Relaxed structures from a DFT study of these cases:
- the reaction Hf* + CH3CN(g) → Hf(CH3CN)* at a top Hf atom (originally bonded to 6 F) on HfF4(100)
- the reaction Hf(CH3CN)* + 4 F* → Hf vacancy + HfF4(CH3CN)(g) at a top Hf atom (originally bonded to 6 F) on HfF4(100)
- the reaction Hf* + 4 F* → Hf vacancy + HfF4(g) at a top Hf atom (originally bonded to 6 F) on HfF4(100)
- the reaction Hf* + 4 F* + CH3CN(g) → Hf vacancy + HfF4(CH3CN)(g) at a top Hf atom (originally bonded to 6 F) on HfF4(100)
- the etch reaction HfF4(s) + CH3CN(g) → HfF4(CH3CN)(g) of bulk HfF4 (C2/c)
- a top Hf atom (originally bonded to 6 F) carrying 1 CH3CN on HfF4(100)

They can include metastable forms and reference structures, such as a clean host or a free molecule. Learned potentials proposed many of the starting structures, and made any amorphous part.

A slab (2 C, 128 F, 3 H, 32 Hf and 1 N atoms), relaxed in r2SCAN+rVV10 with the first 54 atoms held:
166
Lattice="12.5099 0 0 -3.1301 12.1119 0 0 0 32.5" pbc="T T F"
F 6.862 3.337 6
F -0.847 4.198 6.009
F -0.958 9.393 6
F 3.844 10.254 6.009
F 12.185 1.041 6.611
F 3.534 3.062 6.595
F 4.365 7.097 6.611
F 8.224 9.118 6.595
F 9.27 5.714 6.898
F 1.45 11.769 6.898
F 7.005 0.626 7.086
F -0.815 6.682 7.086
F 9.272 3.13 7.294
F 1.452 9.186 7.294
Hf 7.364 2.529 7.61
Hf 10.753 4.718 7.566
Hf -0.456 8.585 7.61
Hf 2.933 10.774 7.566
F 1.586 2.205 8.095
F 6.276 8.261 8.095
F 4.196 5.037 8.199
F 8.885 11.093 8.199
F 5.468 2.561 8.308
F 10.158 8.617 8.308
F 11.482 2.902 8.389
F 3.661 8.958 8.389
Hf -0.117 1.059 8.47
Hf 3.429 3.119 8.461
Hf 4.573 7.115 8.47
Hf 8.118 9.175 8.461
F 7.421 4.031 8.985
F -0.319 5.206 9.028
F -0.399 10.087 8.985
F 4.371 11.262 9.028
F 1.973 4.347 9.243
F 6.662 10.404 9.243
F 10.512 0.708 9.254
F 3.602 1.217 9.28
F 8.157 1.512 9.276
F 6.129 6.044 9.302
F 2.691 6.764 9.254
F 8.292 7.274 9.28
F 0.337 7.568 9.277
F -1.691 12.1 9.302
F 9.638 5.04 9.384
F 1.818 11.096 9.384
F 0.243 1.979 10.409
F 4.248 3.604 10.396
Hf 7.881 5.522 10.368
Hf 1.084 5.927 10.354
F 4.932 8.034 10.41
F 8.938 9.661 10.396
Hf 0.06 11.578 10.368
Hf 5.774 11.983 10.354
F 7.16 0.306 11.423
F 0.609 4.204 11.448
F 6.287 4.601 11.407
F 2.781 5.402 11.415
F -0.668 6.361 11.407
F -1.538 10.658 11.413
F 7.468 11.458 11.416
F 4.665 0.4 11.498
F 2.289 0.924 11.517
F 9.436 1.512 11.521
F 8.664 3.914 11.471
F 9.354 6.44 11.508
F 6.98 6.982 11.518
F 1.617 7.565 11.519
F 0.834 9.97 11.461
F 5.302 10.259 11.454
F 0.003 0.391 12.349
Hf 0.917 2.275 12.334
Hf 4.388 4.43 12.311
F 4.694 6.45 12.349
Hf 5.603 8.327 12.335
Hf 9.073 10.484 12.313
F 2.787 3.086 12.36
F 7.47 9.144 12.372
F 5.169 2.574 12.733
F 11.423 2.567 12.718
F 3.603 8.633 12.705
F 9.854 8.625 12.734
Hf 5.951 0.714 13.113
F 7.554 2.058 13.11
Hf 9.431 2.865 13.13
F 10.343 4.749 13.091
Hf 10.659 6.765 13.109
F -0.268 8.126 13.083
Hf 1.61 8.926 13.126
F 2.505 10.812 13.051
F 0.903 3.623 13.923
F 5.714 4.768 13.911
F -0.199 5.792 13.933
F 5.572 9.673 13.939
F -2.127 10.815 13.921
F 4.018 0.515 13.988
F 9.719 0.968 14.028
F 1.62 1.223 14.023
F 8.099 4.181 14.025
F 3.188 4.911 13.972
F 8.722 6.583 13.997
F 1.926 7.051 14.032
F 6.307 7.283 14.036
F 0.256 10.233 14.023
F 7.856 10.97 13.98
F 4.437 11.823 13.972
F 6.055 1.466 15.042
F -1.72 7.502 15.036
F 2.362 9.285 15.036
F 10.193 3.174 15.057
Hf 1.449 5.271 15.084
Hf 7.166 5.695 15.093
Hf 6.101 11.32 15.079
Hf -0.673 11.742 15.087
F 2.303 3.652 16.039
F 7.022 9.71 16.029
F 0.667 0.005 16.115
F 8.295 0.778 16.147
F -0.173 4.421 16.136
F 5.388 5.991 16.149
F 6.754 3.916 16.182
F 8.934 5.201 16.187
F 0.51 6.831 16.169
F -1.112 9.988 16.197
F 4.543 10.455 16.218
F 1.077 11.269 16.197
F 2.827 1.165 16.412
F 2.801 6.053 16.437
F 7.522 7.186 16.443
F 7.436 12.098 16.482
Hf 6.855 2.013 16.972
Hf 10.473 4.103 16.968
Hf -0.94 8.064 16.967
F 9.548 8.437 17.045
Hf 2.627 10.158 16.991
F 4.861 2.458 17.131
F 3.505 8.289 17.14
F 11.509 2.273 17.183
F 6.186 0.082 17.34
F 8.788 2.896 17.255
F 10.906 6.113 17.344
F 0.924 8.986 17.27
Hf 12.029 0.418 17.841
Hf 7.642 8.823 17.84
Hf 2.84 2.667 17.877
Hf 4.271 6.499 17.851
F 5.766 7.914 18.044
F 3.78 4.508 18.134
F 9.018 10.545 18.114
F 1.302 1.119 18.383
F 1.327 3.674 18.474
F 6.616 10.246 18.615
F -1.022 8.237 18.836
F 6.88 2.225 18.851
F 10.458 4.062 18.856
F 2.7 10.13 18.863
N 5.999 5.53 18.963
F 8.182 7.8 19.351
F 11.173 0.704 19.483
F 3.58 2.022 19.486
F 3.404 6.853 19.479
C 6.844 5.167 19.652
H 8.354 3.828 20.109
C 7.901 4.733 20.515
H 8.649 5.525 20.581
H 7.489 4.52 21.503

A slab (2 C, 128 F, 3 H, 32 Hf and 1 N atoms), relaxed in r2SCAN+rVV10 with the first 54 atoms held:
166
Lattice="12.5099 0 0 -3.1301 12.1119 0 0 0 32.5" pbc="T T F"
F 6.862 3.337 6
F -0.847 4.198 6.009
F -0.958 9.393 6
F 3.844 10.254 6.009
F 12.185 1.041 6.611
F 3.534 3.062 6.595
F 4.365 7.097 6.611
F 8.224 9.118 6.595
F 9.27 5.714 6.898
F 1.45 11.769 6.898
F 7.005 0.626 7.086
F -0.815 6.682 7.086
F 9.272 3.13 7.294
F 1.452 9.186 7.294
Hf 7.364 2.529 7.61
Hf 10.753 4.718 7.566
Hf -0.456 8.585 7.61
Hf 2.933 10.774 7.566
F 1.586 2.205 8.095
F 6.276 8.261 8.095
F 4.196 5.037 8.199
F 8.885 11.093 8.199
F 5.468 2.561 8.308
F 10.158 8.617 8.308
F 11.482 2.902 8.389
F 3.661 8.958 8.389
Hf -0.117 1.059 8.47
Hf 3.429 3.119 8.461
Hf 4.573 7.115 8.47
Hf 8.118 9.175 8.461
F 7.421 4.031 8.985
F -0.319 5.206 9.028
F -0.399 10.087 8.985
F 4.371 11.262 9.028
F 1.973 4.347 9.243
F 6.662 10.404 9.243
F 10.512 0.708 9.254
F 3.602 1.217 9.28
F 8.157 1.512 9.276
F 6.129 6.044 9.302
F 2.691 6.764 9.254
F 8.292 7.274 9.28
F 0.337 7.568 9.277
F -1.691 12.1 9.302
F 9.638 5.04 9.384
F 1.818 11.096 9.384
F 0.243 1.979 10.409
F 4.248 3.604 10.396
Hf 7.881 5.522 10.368
Hf 1.084 5.927 10.354
F 4.932 8.034 10.41
F 8.938 9.661 10.396
Hf 0.06 11.578 10.368
Hf 5.774 11.983 10.354
F 7.159 0.307 11.419
F 0.605 4.206 11.448
F 6.287 4.601 11.421
F 2.78 5.403 11.415
F -0.669 6.362 11.407
F -1.536 10.652 11.408
F 7.468 11.456 11.411
F 4.669 0.399 11.498
F 2.288 0.917 11.52
F 9.433 1.51 11.524
F 8.661 3.911 11.461
F 9.352 6.446 11.503
F 6.978 6.978 11.527
F 1.616 7.573 11.51
F 0.841 9.978 11.471
F 5.303 10.257 11.454
F 0.003 0.39 12.341
Hf 0.914 2.276 12.331
F 2.783 3.081 12.344
Hf 4.386 4.428 12.314
Hf 5.603 8.325 12.338
Hf 9.073 10.484 12.307
F 4.689 6.448 12.351
F 7.47 9.139 12.374
F 11.421 2.568 12.712
F 3.602 8.636 12.703
F 9.852 8.626 12.735
F 5.167 2.579 12.753
Hf 5.957 0.712 13.114
F 7.551 2.068 13.112
Hf 9.429 2.871 13.128
F 10.342 4.751 13.068
Hf 10.654 6.766 13.105
F -0.271 8.126 13.078
Hf 1.61 8.923 13.129
F 2.505 10.812 13.085
F 0.897 3.623 13.922
F -0.22 5.793 13.947
F 5.576 9.664 13.938
F -2.122 10.817 13.912
F 4.468 11.825 13.939
F 4.006 0.519 13.97
F 9.728 0.986 14.035
F 1.61 1.229 14.02
F 8.091 4.202 14.008
F 5.687 4.783 13.953
F 3.176 4.884 13.962
F 8.72 6.581 13.999
F 1.915 7.039 13.999
F 0.261 10.222 14.038
F 7.859 10.981 13.964
F 6.279 7.268 14.062
F 6.069 1.416 15.046
F 10.191 3.201 15.048
F -1.725 7.519 15.034
Hf 1.449 5.274 15.077
Hf 7.165 5.693 15.11
F 2.368 9.254 15.055
Hf 6.11 11.32 15.072
Hf -0.672 11.751 15.074
F 7.04 9.726 16.007
F 0.675 0.005 16.108
F 2.264 3.659 16.075
F 8.312 0.769 16.151
F 6.788 3.88 16.162
F -0.17 4.441 16.151
F 8.927 5.2 16.2
F 0.518 6.841 16.165
F -1.111 10.005 16.197
F 4.533 10.451 16.194
F 1.086 11.29 16.181
F 5.441 5.936 16.337
F 2.852 6.072 16.325
F 2.831 1.174 16.395
F 7.567 7.22 16.394
F 7.45 12.11 16.462
Hf -0.937 8.076 16.942
Hf 6.888 2.003 16.988
Hf 10.477 4.105 16.972
Hf 2.619 10.184 16.988
F 11.533 2.28 17.124
F 4.884 2.42 17.093
F 9.571 8.463 17.072
F 0.917 9.001 17.24
F 8.828 2.889 17.287
F 10.903 6.129 17.343
F 3.518 8.336 17.261
F 6.206 0.072 17.35
Hf 12.032 0.439 17.824
Hf 7.635 8.827 17.839
Hf 2.902 2.66 17.869
Hf 4.219 6.521 17.904
F 5.825 7.832 18.008
F 3.906 4.483 18.056
F 8.991 10.573 18.125
F 1.301 1.169 18.358
F 6.551 10.243 18.549
F 1.457 3.707 18.596
F -0.949 8.202 18.833
F 6.881 2.191 18.851
F 10.642 4.05 18.853
F 2.597 10.161 18.868
N 2.241 6.605 18.982
F 3.642 1.944 19.444
F 8.232 7.933 19.39
F 11.155 0.755 19.45
C 1.359 6.314 19.661
F 4.806 6.254 19.677
H -0.134 4.985 20.15
C 0.27 5.934 20.509
H -0.506 6.699 20.469
H 0.634 5.818 21.531

A slab (2 C, 128 F, 3 H, 32 Hf and 1 N atoms), relaxed in r2SCAN+rVV10 with the first 54 atoms held:
166
Lattice="12.5099 0 0 -3.1301 12.1119 0 0 0 32.5" pbc="T T F"
F 6.862 3.337 6
F -0.847 4.198 6.009
F -0.958 9.393 6
F 3.844 10.254 6.009
F 12.185 1.041 6.611
F 3.534 3.062 6.595
F 4.365 7.097 6.611
F 8.224 9.118 6.595
F 9.27 5.714 6.898
F 1.45 11.769 6.898
F 7.005 0.626 7.086
F -0.815 6.682 7.086
F 9.272 3.13 7.294
F 1.452 9.186 7.294
Hf 7.364 2.529 7.61
Hf 10.753 4.718 7.566
Hf -0.456 8.585 7.61
Hf 2.933 10.774 7.566
F 1.586 2.205 8.095
F 6.276 8.261 8.095
F 4.196 5.037 8.199
F 8.885 11.093 8.199
F 5.468 2.561 8.308
F 10.158 8.617 8.308
F 11.482 2.902 8.389
F 3.661 8.958 8.389
Hf -0.117 1.059 8.47
Hf 3.429 3.119 8.461
Hf 4.573 7.115 8.47
Hf 8.118 9.175 8.461
F 7.421 4.031 8.985
F -0.319 5.206 9.028
F -0.399 10.087 8.985
F 4.371 11.262 9.028
F 1.973 4.347 9.243
F 6.662 10.404 9.243
F 10.512 0.708 9.254
F 3.602 1.217 9.28
F 8.157 1.512 9.276
F 6.129 6.044 9.302
F 2.691 6.764 9.254
F 8.292 7.274 9.28
F 0.337 7.568 9.277
F -1.691 12.1 9.302
F 9.638 5.04 9.384
F 1.818 11.096 9.384
F 0.243 1.979 10.409
F 4.248 3.604 10.396
Hf 7.881 5.522 10.368
Hf 1.084 5.927 10.354
F 4.932 8.034 10.41
F 8.938 9.661 10.396
Hf 0.06 11.578 10.368
Hf 5.774 11.983 10.354
F 7.162 0.301 11.434
F 6.283 4.602 11.4
F 2.783 5.406 11.416
F -0.67 6.36 11.403
F -1.538 10.659 11.415
F 7.472 11.463 11.411
F 4.664 0.396 11.504
F 2.29 0.925 11.515
F 9.434 1.514 11.52
F 8.659 3.919 11.478
F 0.609 4.205 11.451
F 9.355 6.442 11.508
F 6.98 6.984 11.511
F 1.616 7.566 11.518
F 0.833 9.967 11.462
F 5.303 10.26 11.451
Hf 0.918 2.274 12.334
Hf 4.39 4.432 12.311
Hf 5.605 8.33 12.333
Hf 9.071 10.485 12.314
F 0.006 0.391 12.352
F 2.784 3.089 12.356
F 4.694 6.454 12.361
F 7.469 9.148 12.364
F 5.162 2.573 12.733
F 11.423 2.564 12.718
F 3.601 8.634 12.702
F 9.853 8.624 12.738
Hf 5.948 0.716 13.123
F 7.549 2.059 13.112
Hf 9.431 2.862 13.136
F 10.343 4.748 13.088
Hf 10.661 6.762 13.103
F -0.269 8.123 13.078
Hf 1.609 8.924 13.123
F 2.498 10.81 13.056
F 0.904 3.617 13.928
F 5.735 4.769 13.896
F -0.201 5.791 13.931
F 5.565 9.681 13.933
F -2.128 10.814 13.925
F 4.021 0.503 14.001
F 9.703 0.962 14.024
F 1.631 1.221 14.023
F 8.103 4.175 14.04
F 3.191 4.899 13.979
F 8.729 6.581 13.999
F 1.924 7.048 14.032
F 6.348 7.298 14.014
F 0.252 10.22 14.034
F 7.852 10.976 13.971
F 4.413 11.825 14.002
F 6.039 1.498 15.049
F -1.724 7.505 15.038
F 2.37 9.28 15.041
F 10.196 3.166 15.055
Hf 1.446 5.264 15.086
Hf 7.179 5.702 15.09
Hf 6.098 11.319 15.087
Hf -0.676 11.738 15.094
F 5.288 6.098 15.987
F 7.038 9.707 16.007
F 0.673 0.013 16.114
F 2.29 3.642 16.06
F -0.182 4.425 16.136
F 8.28 0.777 16.162
F 6.718 3.973 16.202
F 8.952 5.225 16.171
F 0.501 6.835 16.162
F -1.135 9.971 16.206
F 4.552 10.435 16.227
F 1.057 11.229 16.204
F 2.85 1.159 16.424
F 2.795 6.033 16.431
F 7.463 7.165 16.488
F 7.439 12.105 16.461
Hf 6.842 2.033 16.986
Hf 10.462 4.097 16.984
Hf -0.957 8.049 16.96
Hf 2.635 10.138 16.975
F 9.533 8.382 17.092
F 11.501 2.26 17.169
F 4.846 2.525 17.183
F 8.759 2.921 17.235
F 3.511 8.275 17.163
F 6.157 0.061 17.294
F 0.922 8.964 17.28
F 10.916 6.111 17.368
Hf 12.016 0.414 17.839
Hf 4.391 6.417 17.768
Hf 2.807 2.658 17.899
Hf 7.611 8.838 17.861
F 5.731 7.97 18.11
F 9.026 10.54 18.083
F 3.624 4.554 18.241
F 1.307 1.075 18.382
F 1.251 3.61 18.489
F 5.886 5.536 18.547
F 6.598 10.333 18.528
F 6.898 2.061 18.856
F 10.515 4.029 18.856
F -0.959 8.221 18.854
F 2.646 10.107 18.875
F 11.198 0.68 19.502
F 3.541 2.01 19.511
N 3.18 7.029 19.544
F 8.179 8.035 19.469
C 2.404 7.574 20.196
H 0.552 8.449 20.376
C 1.431 8.249 20.996
H 1.853 9.192 21.344
H 1.146 7.619 21.84

A slab (2 C, 128 F, 3 H, 32 Hf and 1 N atoms), relaxed in r2SCAN+rVV10 with the first 54 atoms held:
166
Lattice="12.5099 0 0 -3.1301 12.1119 0 0 0 32.5" pbc="T T F"
F 6.862 3.337 6
F -0.847 4.198 6.009
F -0.958 9.393 6
F 3.844 10.254 6.009
F 12.185 1.041 6.611
F 3.534 3.062 6.595
F 4.365 7.097 6.611
F 8.224 9.118 6.595
F 9.27 5.714 6.898
F 1.45 11.769 6.898
F 7.005 0.626 7.086
F -0.815 6.682 7.086
F 9.272 3.13 7.294
F 1.452 9.186 7.294
Hf 7.364 2.529 7.61
Hf 10.753 4.718 7.566
Hf -0.456 8.585 7.61
Hf 2.933 10.774 7.566
F 1.586 2.205 8.095
F 6.276 8.261 8.095
F 4.196 5.037 8.199
F 8.885 11.093 8.199
F 5.468 2.561 8.308
F 10.158 8.617 8.308
F 11.482 2.902 8.389
F 3.661 8.958 8.389
Hf -0.117 1.059 8.47
Hf 3.429 3.119 8.461
Hf 4.573 7.115 8.47
Hf 8.118 9.175 8.461
F 7.421 4.031 8.985
F -0.319 5.206 9.028
F -0.399 10.087 8.985
F 4.371 11.262 9.028
F 1.973 4.347 9.243
F 6.662 10.404 9.243
F 10.512 0.708 9.254
F 3.602 1.217 9.28
F 8.157 1.512 9.276
F 6.129 6.044 9.302
F 2.691 6.764 9.254
F 8.292 7.274 9.28
F 0.337 7.568 9.277
F -1.691 12.1 9.302
F 9.638 5.04 9.384
F 1.818 11.096 9.384
F 0.243 1.979 10.409
F 4.248 3.604 10.396
Hf 7.881 5.522 10.368
Hf 1.084 5.927 10.354
F 4.932 8.034 10.41
F 8.938 9.661 10.396
Hf 0.06 11.578 10.368
Hf 5.774 11.983 10.354
F 7.147 0.356 11.401
F 8.643 3.858 11.385
F 2.808 5.408 11.412
F -0.673 6.313 11.399
F 6.958 7.04 11.392
F -1.524 10.641 11.411
F 7.486 11.479 11.397
F 4.676 0.394 11.492
F 2.291 0.924 11.518
F 0.635 4.197 11.458
F 6.275 4.637 11.465
F 1.651 7.562 11.504
F 0.865 9.999 11.492
F 5.296 10.276 11.468
F 9.4 1.496 11.558
F 9.288 6.44 11.586
F 0.023 0.382 12.343
Hf 0.905 2.268 12.338
Hf 4.375 4.426 12.34
Hf 5.623 8.317 12.329
F 7.463 9.182 12.323
Hf 9.083 10.485 12.296
F 2.78 3.079 12.383
F 4.703 6.457 12.443
F 11.409 2.539 12.726
F 3.605 8.639 12.7
F 9.814 8.625 12.749
F 5.164 2.565 12.782
F 10.399 4.735 12.943
F -0.268 8.125 12.914
Hf 5.967 0.692 13.104
Hf 9.403 2.921 13.103
Hf 10.658 6.786 13.125
Hf 1.613 8.904 13.131
F 2.498 10.807 13.142
F 7.536 2.103 13.239
F 8.068 4.445 13.761
F 6.672 7.18 13.807
F 4.577 11.793 13.793
F 3.948 0.468 13.908
F 0.841 3.632 13.932
F -2.097 10.814 13.927
F 7.875 10.99 13.947
F 1.598 1.241 14.047
F 5.592 4.75 14.037
F 3.106 4.899 13.979
F 1.816 7.017 14.034
F 5.626 9.57 13.982
F 9.769 1.044 14.065
F -0.318 5.8 14.069
F 0.252 10.119 14.127
F 9.022 6.546 14.321
F 10.053 3.33 15.037
F -1.503 7.821 14.962
Hf 6.136 11.337 15.029
F 6.017 1.114 15.081
Hf 1.379 5.238 15.104
Hf 7.113 5.668 15.142
F 2.414 9.196 15.05
Hf -0.649 11.737 15.086
F 5.108 6.723 15.569
F 6.958 3.493 15.683
F 7.062 9.79 16.043
F 0.676 0.033 16.115
F 8.311 0.75 16.112
F 2.244 3.621 16.081
F 4.54 10.483 16.12
F -0.21 4.383 16.201
F 1.174 11.267 16.153
F 0.525 6.767 16.28
F 10.577 0.044 16.45
F 2.871 1.129 16.432
F 8.697 5.125 16.386
F 2.806 6.001 16.394
F 7.485 7.325 16.353
F -1.069 10.109 16.363
Hf -0.916 8.103 16.929
Hf 6.874 1.951 16.954
F 4.876 2.487 16.956
Hf 10.384 4.132 16.994
Hf 2.685 10.133 16.961
F 6.183 5.285 17.07
F 10.77 6.174 17.101
F 3.7 8.296 17.146
F 9.587 8.506 17.06
F 11.43 2.306 17.172
F 0.975 8.962 17.223
F 6.246 0.027 17.45
F 8.816 2.822 17.371
Hf 4.502 6.413 17.449
Hf 12.028 0.479 17.794
Hf 7.643 8.806 17.842
Hf 2.953 2.681 17.856
F 4.036 4.52 18.091
F 8.881 10.601 18.112
F 1.271 1.322 18.309
F 5.919 7.551 18.318
F 6.404 10.087 18.541
F 1.641 3.843 18.662
F 6.736 2.361 18.786
F -0.897 8.047 18.829
F 2.692 10.012 18.842
F 10.635 4.217 18.859
N 3.146 6.698 19.236
F 3.707 1.886 19.387
F 8.348 8.032 19.413
F 11.243 0.73 19.483
C 2.181 6.546 19.843
H 0.424 5.517 20.121
C 0.979 6.335 20.59
H 0.37 7.239 20.574
H 1.231 6.059 21.614

A molecule (2 C, 4 F, 3 H, 1 Hf and 1 N atoms), relaxed in r2SCAN+rVV10:
11
pbc="F F F"
Hf -0.54 1.788 -1.448
F -0.962 3.23 -2.611
F -1.472 0.387 -2.344
F 1.36 1.817 -1.603
F -1.301 2.462 0.164
N -0.002 -0.029 0.02
C 0.264 -0.895 0.723
C 0.599 -1.982 1.606
H 1.649 -2.246 1.481
H 0.425 -1.683 2.639
H -0.02 -2.848 1.374
